Relaxed structures: C2/m Ni3Sn4(20-1) on P21/m Pt6Si5(001)

3 cells of Ni3Sn4(20-1) on 4 of Pt6Si5(001), with [1-32] along [1-20]; the film is strained by +2.3% and +1.9% in the plane and −1.0% along its normal. The learned potential PET-MAD placed the film on the substrate, for up to three pairs of terminations. DFT then relaxed up to 6 Å on each side of the interface, with the rest of the substrate held and the rest of the film rigid, and the same atoms of each slab alone.

The interface (27 Ni, 48 Pt, 40 Si and 36 Sn atoms), relaxed in r2SCAN+rVV10:
151
Lattice="7.0362 6.1741 0 -7.0362 6.1741 0 0 0 40.32" pbc="T T F"
Pt -4.394 4.612 6.722
Pt -0.876 4.612 6.722
Pt 2.643 4.612 6.722
Pt -0.876 10.786 6.722
Si -0.875 0.788 6.844
Si -4.393 6.962 6.844
Si -0.875 6.962 6.844
Si 2.643 6.962 6.844
Pt -2.635 2.346 6.886
Pt 0.883 2.346 6.886
Pt -2.635 8.52 6.886
Pt 0.883 8.52 6.886
Si -2.636 4.36 8.259
Si 0.882 4.36 8.259
Si 4.401 4.36 8.259
Si 0.882 10.534 8.259
Si 0.879 1.571 9.094
Si -2.639 7.745 9.094
Si 0.879 7.745 9.094
Si 4.398 7.745 9.094
Pt -4.4 5.979 9.184
Pt -0.882 5.979 9.184
Pt 2.636 5.979 9.184
Pt 6.155 5.979 9.184
Pt -2.639 4.264 10.693
Pt 0.879 4.264 10.693
Pt 4.397 4.264 10.693
Pt 0.879 10.438 10.693
Pt -0.881 1.985 10.767
Pt -4.399 8.159 10.767
Pt -0.881 8.159 10.767
Pt 2.637 8.159 10.767
Si -4.398 5.726 11.615
Si -0.88 5.726 11.615
Si 2.639 5.726 11.615
Si 6.157 5.726 11.615
Si -2.639 2.625 12.474
Si 0.879 2.625 12.474
Si -2.639 8.799 12.474
Si 0.879 8.799 12.474
Pt -2.639 4.956 13.439
Pt 0.879 4.956 13.439
Pt 4.398 4.956 13.439
Pt 0.88 11.13 13.439
Pt -0.879 1.218 13.487
Pt -4.398 7.393 13.487
Pt -0.879 7.393 13.487
Pt 2.639 7.393 13.487
Si -0.879 3.55 14.452
Si 2.639 3.55 14.452
Si -0.879 9.724 14.452
Si 2.639 9.724 14.452
Si -6.157 6.623 15.31
Si -2.639 6.623 15.31
Si 0.88 6.623 15.31
Si 4.398 6.623 15.31
Pt 4.435 4.21 16.141
Pt -0.889 1.885 16.217
Pt 0.817 4.214 16.15
Pt -2.565 4.25 16.172
Pt -4.401 8.08 16.204
Pt -0.876 8.075 16.203
Pt 2.654 8.111 16.238
Pt 0.841 10.401 16.154
Si -4.382 4.457 17.728
Si 2.626 4.487 17.714
Pt 4.373 6.348 17.787
Pt -6.146 6.383 17.794
Pt -2.646 6.444 17.804
Pt 0.91 6.388 17.77
Si -0.894 10.719 17.823
Si -0.857 4.598 17.866
Si -0.896 1.809 18.606
Si -4.429 7.939 18.625
Si -0.868 7.993 18.596
Si 2.66 7.95 18.679
Pt 2.558 3.711 19.93
Si -2.572 5.356 19.985
Pt 2.677 9.989 20.03
Si 0.843 11.459 20.025
Pt -0.921 3.708 20.109
Si 0.817 5.306 20.149
Pt -0.844 9.887 20.053
Si 4.406 5.217 20.172
Pt 0.793 1.441 20.289
Pt 4.456 7.526 20.257
Pt 0.859 7.608 20.272
Pt -2.652 7.712 20.352
Ni -1.027 6.012 21.583
Sn -4.357 6.446 22.041
Sn 2.747 8.403 22.205
Ni -1.473 2.327 22.332
Ni -1.679 10.613 22.345
Ni 1.139 10.556 22.32
Sn 2.689 4.418 22.418
Ni 1.199 2.31 22.631
Ni 1.195 6.435 22.715
Sn -0.501 8.383 22.661
Ni -3.028 4.432 22.939
Ni -3.056 8.407 23.005
Ni 4.06 6.458 23.095
Sn 6.735 6.418 23.201
Sn -0.303 4.34 23.315
Sn -2.451 6.41 24.639
Sn -2.44 2.33 24.709
Sn 4.629 4.294 24.732
Sn -4.869 4.323 24.834
Sn 2.216 2.261 24.949
Sn 2.249 6.44 24.993
Sn 0.013 0.232 26.214
Sn 0.02 8.437 26.204
Sn -0.001 4.33 26.254
Ni 2.767 4.336 26.571
Ni -4.284 6.362 26.576
Ni 2.776 8.491 26.612
Ni -1.474 2.281 26.979
Ni -1.474 6.397 26.979
Ni -1.474 10.514 26.979
Ni 1.309 2.268 27.38
Ni 1.309 6.384 27.38
Ni 1.309 10.5 27.38
Sn -2.954 4.344 27.704
Sn 4.083 6.402 27.704
Sn -2.954 8.46 27.704
Sn 1.848 4.333 29.009
Sn -5.188 6.391 29.009
Sn 1.848 8.449 29.009
Sn -0.498 2.279 29.268
Sn -0.498 6.395 29.268
Sn -0.498 10.511 29.268
Sn -2.737 4.337 30.749
Sn 4.299 6.395 30.749
Sn -2.737 8.453 30.749
Ni 0.027 0.221 30.853
Ni 0.027 4.337 30.853
Ni 0.027 8.453 30.853
Ni 2.757 4.338 31.36
Ni -4.279 6.396 31.36
Ni 2.757 8.454 31.36
Ni -1.423 2.28 31.67
Ni -1.423 6.396 31.67
Ni -1.423 10.512 31.67
Sn 1.262 2.28 32.044
Sn 1.262 6.396 32.044
Sn 1.262 10.512 32.044
Sn -0.851 4.339 33.427
Sn 6.185 6.397 33.427
Sn -0.851 8.456 33.427
Sn 3.837 4.334 33.641
Sn -3.199 6.392 33.641
Sn 3.837 8.45 33.641

The strained slab of C2/m Ni3Sn4(20-1) alone (27 Ni and 36 Sn atoms), relaxed in r2SCAN+rVV10:
63
Lattice="7.0362 6.1741 0 -7.0362 6.1741 0 0 0 25.6" pbc="T T F"
Sn 2.899 4.361 6.965
Sn -4.138 6.419 6.964
Sn 2.898 8.477 6.964
Ni -1.55 2.303 7.436
Ni -1.55 6.418 7.436
Ni -1.549 10.535 7.436
Ni 1.355 2.303 7.604
Ni 1.355 6.419 7.604
Ni 1.354 10.535 7.604
Sn -0.214 0.245 7.87
Sn -0.213 4.361 7.871
Sn -0.214 8.476 7.87
Ni -3.05 4.361 8.083
Ni 3.986 6.419 8.083
Ni -3.05 8.477 8.083
Sn -2.453 2.303 9.716
Sn 4.584 4.361 9.716
Sn -2.453 6.418 9.716
Sn 2.224 2.302 9.943
Sn -4.812 4.36 9.943
Sn 2.224 6.418 9.943
Sn 0 0.242 11.082
Sn 0 4.359 11.082
Sn 0 8.475 11.082
Ni 2.774 4.36 11.62
Ni -4.262 6.418 11.62
Ni 2.774 8.476 11.62
Ni -1.477 2.305 11.971
Ni -1.477 6.421 11.971
Ni -1.477 10.537 11.971
Ni 1.306 2.291 12.371
Ni 1.306 6.407 12.371
Ni 1.306 10.524 12.371
Sn -2.957 4.367 12.695
Sn 4.08 6.426 12.695
Sn -2.957 8.483 12.695
Sn 1.845 4.357 14
Sn -5.191 6.415 14
Sn 1.845 8.473 14
Sn -0.501 2.303 14.259
Sn -0.501 6.419 14.259
Sn -0.501 10.535 14.259
Sn -2.74 4.361 15.74
Sn 4.296 6.419 15.74
Sn -2.74 8.477 15.74
Ni 0.024 0.244 15.844
Ni 0.024 4.361 15.844
Ni 0.024 8.477 15.844
Ni 2.754 4.361 16.352
Ni -4.282 6.42 16.352
Ni 2.754 8.477 16.352
Ni -1.426 2.303 16.661
Ni -1.426 6.419 16.661
Ni -1.426 10.535 16.661
Sn 1.259 2.303 17.035
Sn 1.259 6.419 17.035
Sn 1.259 10.535 17.035
Sn -0.854 4.363 18.418
Sn 6.182 6.421 18.418
Sn -0.854 8.479 18.418
Sn 3.834 4.357 18.632
Sn -3.202 6.415 18.632
Sn 3.834 8.473 18.632

The interface (27 Ni, 48 Pt, 40 Si and 36 Sn atoms), relaxed in r2SCAN+rVV10:
151
Lattice="7.0362 6.1741 0 -7.0362 6.1741 0 0 0 40.32" pbc="T T F"
Si -2.634 3.258 6.568
Si 0.884 3.258 6.568
Si -2.634 9.432 6.568
Si 0.884 9.432 6.568
Si -6.153 6.887 7.138
Si -2.635 6.887 7.138
Si 0.883 6.887 7.138
Si 4.402 6.887 7.138
Pt -4.393 4.916 7.152
Pt -0.875 4.916 7.152
Pt 2.643 4.916 7.152
Pt -0.875 11.09 7.152
Pt -0.882 0.927 8.861
Pt -2.637 3.326 8.938
Pt 0.882 3.326 8.938
Pt -4.4 7.102 8.861
Pt -0.882 7.101 8.861
Pt 2.636 7.101 8.861
Pt -2.637 9.5 8.938
Pt 0.881 9.5 8.938
Si -4.395 4.798 9.701
Si -0.877 4.798 9.701
Si 2.641 4.798 9.701
Si -0.877 10.972 9.701
Si 0.881 1.645 10.599
Si -2.637 7.819 10.599
Si 0.881 7.819 10.599
Si 4.399 7.819 10.599
Pt -2.639 4.007 11.588
Pt 0.88 4.007 11.588
Pt 4.398 4.007 11.588
Pt -4.398 6.444 11.637
Pt -0.879 6.444 11.637
Pt 2.639 6.444 11.637
Pt 6.157 6.444 11.637
Pt 0.879 10.181 11.588
Si -0.88 2.601 12.602
Si 2.639 2.601 12.602
Si -0.88 8.775 12.602
Si 2.639 8.775 12.602
Si -6.157 5.674 13.46
Si -2.639 5.674 13.46
Si 0.879 5.674 13.46
Si 4.398 5.674 13.46
Pt -2.639 3.282 14.289
Pt 0.88 3.282 14.289
Pt -2.639 9.457 14.289
Pt 0.879 9.457 14.289
Pt -0.879 0.954 14.364
Pt -4.398 7.128 14.364
Pt -0.879 7.128 14.364
Pt 2.639 7.128 14.364
Si -0.875 3.555 15.919
Si 2.642 3.56 15.933
Pt -2.64 5.411 15.939
Si -0.88 9.749 15.941
Si 2.638 9.732 15.924
Pt -6.156 5.425 15.953
Pt 0.883 5.439 15.972
Pt 4.401 5.431 15.958
Si -0.879 0.837 16.765
Si -4.418 7.007 16.762
Si -0.882 6.996 16.758
Si 2.646 6.993 16.767
Pt -0.849 2.768 18.133
Pt -0.913 8.907 18.14
Pt 2.636 8.91 18.124
Pt 2.627 2.755 18.161
Si -2.631 4.293 18.278
Si 0.883 4.331 18.321
Si 0.846 10.436 18.278
Si 4.398 4.307 18.351
Pt -2.656 6.622 18.382
Pt -6.183 6.584 18.475
Pt 4.409 6.629 18.472
Pt 0.855 6.674 18.488
Pt -4.386 4.917 19.997
Pt -0.869 4.922 20.038
Pt 2.62 4.935 20.011
Pt -0.894 11.097 20.09
Si -4.535 7.24 20.246
Si -0.79 1.063 20.356
Pt -2.569 2.687 20.39
Si 2.64 7.229 20.374
Pt -2.528 8.49 20.406
Pt 0.969 8.878 20.499
Pt 0.926 2.756 20.573
Si -0.615 7.186 20.67
Sn 4.189 4.21 22.098
Sn -2.89 5.74 22.061
Ni -0.254 10.067 22.433
Ni -0.395 1.719 22.491
Ni -0.356 5.882 22.497
Ni -4.414 7.912 22.483
Ni 2.457 9.975 22.529
Ni 2.404 5.952 22.598
Sn 4.003 7.851 22.701
Ni -1.862 7.987 23.046
Sn 1.016 3.815 23.104
Ni -1.736 3.805 23.239
Sn -5.976 5.91 23.266
Sn 0.893 7.953 23.311
Ni 5.468 5.886 23.422
Sn -1.219 5.893 24.846
Sn -1.178 9.94 24.84
Sn -1.117 1.83 24.918
Sn -3.621 3.87 25.02
Sn -3.579 7.976 24.986
Sn 3.474 5.831 25.079
Sn 1.28 3.828 26.315
Sn -5.763 5.894 26.32
Sn 1.268 7.952 26.327
Ni 4.034 3.803 26.736
Ni -3.015 5.911 26.71
Ni 3.996 7.96 26.702
Ni -0.209 1.78 27.114
Ni -0.209 5.896 27.114
Ni -0.209 10.012 27.114
Ni 2.574 5.882 27.515
Ni -4.462 7.941 27.515
Ni 2.574 9.998 27.515
Sn -1.688 3.842 27.839
Sn 5.348 5.9 27.839
Sn -1.688 7.958 27.839
Sn 3.114 3.832 29.144
Sn -3.923 5.89 29.144
Sn 3.114 7.948 29.144
Sn 0.767 1.778 29.403
Sn 0.767 5.894 29.403
Sn 0.767 10.01 29.403
Sn -1.472 3.836 30.884
Sn 5.565 5.894 30.884
Sn -1.472 7.952 30.884
Ni 1.292 3.835 30.988
Ni -5.744 5.894 30.988
Ni 1.292 7.952 30.988
Ni 4.022 3.836 31.495
Ni -3.014 5.894 31.495
Ni 4.022 7.953 31.495
Ni -0.158 1.778 31.805
Ni -0.158 5.894 31.805
Ni -0.158 10.01 31.805
Sn 2.527 5.894 32.179
Sn -4.509 7.952 32.179
Sn 2.527 10.01 32.179
Sn 0.414 3.838 33.562
Sn -6.622 5.896 33.562
Sn 0.414 7.954 33.562
Sn -1.934 1.774 33.776
Sn -1.934 5.89 33.776
Sn -1.934 10.006 33.776

The interface (27 Ni, 48 Pt, 40 Si and 36 Sn atoms), relaxed in r2SCAN+rVV10:
151
Lattice="7.0362 6.1741 0 -7.0362 6.1741 0 0 0 40.32" pbc="T T F"
Pt -0.871 2.641 6.818
Pt 2.647 2.641 6.818
Si -2.629 4.181 6.808
Si 0.889 4.181 6.808
Si 4.407 4.181 6.808
Pt -0.871 8.815 6.818
Pt 2.647 8.815 6.818
Si 0.889 10.355 6.808
Pt -6.151 6.499 7.244
Pt -2.633 6.499 7.244
Pt 0.885 6.499 7.244
Pt 4.403 6.499 7.244
Si -0.873 0.949 8.815
Pt -4.397 4.784 8.768
Pt -0.879 4.784 8.768
Pt 2.639 4.784 8.768
Si -4.391 7.123 8.815
Si -0.873 7.123 8.815
Si 2.645 7.123 8.815
Pt -0.879 10.958 8.768
Pt -2.634 2.506 9.115
Pt 0.884 2.506 9.115
Pt -2.634 8.681 9.115
Pt 0.884 8.681 9.115
Si -2.638 4.447 10.47
Si 0.88 4.447 10.47
Si 4.399 4.447 10.47
Si 0.881 10.621 10.47
Si 0.879 1.69 11.313
Pt -4.399 5.998 11.275
Pt -0.881 5.998 11.275
Pt 2.637 5.998 11.275
Pt 6.155 5.998 11.275
Si -2.639 7.864 11.313
Si 0.88 7.864 11.313
Si 4.398 7.864 11.313
Pt -0.88 1.943 12.944
Pt -2.639 4.272 12.869
Pt 0.879 4.272 12.869
Pt 4.398 4.272 12.869
Pt -4.398 8.117 12.944
Pt -0.879 8.117 12.944
Pt 2.639 8.117 12.944
Pt 0.88 10.446 12.869
Si -4.398 5.726 13.773
Si -0.88 5.726 13.773
Si 2.639 5.726 13.773
Si 6.157 5.726 13.773
Si -2.639 2.625 14.632
Si 0.879 2.625 14.632
Si -2.639 8.799 14.632
Si 0.879 8.799 14.632
Pt -0.869 1.173 15.588
Pt 0.885 4.947 15.634
Pt -2.626 4.961 15.603
Pt -4.397 7.358 15.638
Pt -0.873 7.362 15.62
Pt 2.636 7.354 15.599
Pt 4.411 4.917 15.664
Pt 0.853 11.104 15.66
Si 2.641 3.486 16.635
Si -0.872 3.628 16.577
Si 2.629 9.714 16.558
Si -0.863 9.731 16.682
Si 4.381 6.665 17.382
Si 0.837 6.537 17.489
Si -6.174 6.635 17.484
Si -2.636 6.555 17.494
Pt -0.922 2.01 18.2
Pt -2.841 4.204 18.35
Pt -0.887 8.05 18.314
Pt 2.541 8.032 18.26
Pt 4.308 4.086 18.417
Pt -4.4 7.946 18.387
Pt 1.119 4.163 18.458
Pt 1.102 10.535 18.474
Pt 4.509 6.442 19.788
Si -0.885 4.454 19.868
Si -0.803 10.781 19.927
Pt 0.54 0.538 19.993
Pt -2.424 6.415 20.008
Pt 0.808 6.397 19.963
Si -4.262 4.498 20.236
Si 2.727 4.837 20.257
Si -2.288 8.829 20.351
Si -1.255 2.164 20.618
Si 2.649 7.932 20.574
Si -4.4 7.519 20.898
Ni 3.277 3.409 21.997
Sn 0.735 3.584 22.111
Sn 0.446 7.86 22.093
Ni -1.102 9.765 22.098
Ni -3.624 5.637 22.218
Ni -0.817 5.631 22.234
Ni 4.118 7.725 22.17
Ni 2.431 9.518 22.192
Sn 0.776 11.511 22.258
Ni -0.471 1.349 22.54
Ni 2.086 5.801 22.599
Sn 4.689 5.52 23.116
Ni -5.032 7.648 23.097
Sn -2.174 3.697 23.255
Sn -2.357 7.628 23.256
Sn 2.624 7.731 24.449
Sn 2.584 3.602 24.589
Sn -4.463 5.599 24.64
Sn 0.268 5.662 24.723
Sn 0.166 9.728 24.787
Sn 0.216 1.504 24.93
Sn -2.002 3.571 26.145
Sn 5.009 5.622 26.114
Sn -2.013 7.683 26.167
Ni 0.747 7.687 26.422
Ni 0.749 3.613 26.47
Ni -6.302 5.577 26.488
Ni 3.533 3.572 26.869
Ni -3.504 5.63 26.869
Ni 3.533 7.688 26.869
Ni -0.721 1.5 27.269
Ni -0.721 5.616 27.269
Ni -0.721 9.733 27.269
Sn 2.053 5.635 27.594
Sn -4.983 7.693 27.594
Sn 2.053 9.751 27.594
Sn -0.181 3.566 28.898
Sn -0.181 7.682 28.898
Sn -0.181 11.798 28.898
Sn -2.527 5.628 29.157
Sn 4.509 7.686 29.157
Sn -2.527 9.744 29.157
Sn 2.27 5.628 30.638
Sn -4.766 7.686 30.638
Sn 2.27 9.744 30.638
Ni -2.002 3.57 30.742
Ni 5.034 5.628 30.742
Ni -2.002 7.686 30.742
Ni 0.727 3.571 31.25
Ni -6.309 5.628 31.25
Ni 0.727 7.686 31.25
Ni 3.583 3.57 31.559
Ni -3.453 5.628 31.559
Ni 3.583 7.686 31.559
Sn -0.768 1.512 31.933
Sn -0.768 5.628 31.933
Sn -0.768 9.744 31.933
Sn -2.881 3.572 33.316
Sn 4.155 5.63 33.316
Sn -2.881 7.688 33.316
Sn 1.808 3.566 33.53
Sn -5.228 5.624 33.53
Sn 1.808 7.682 33.53
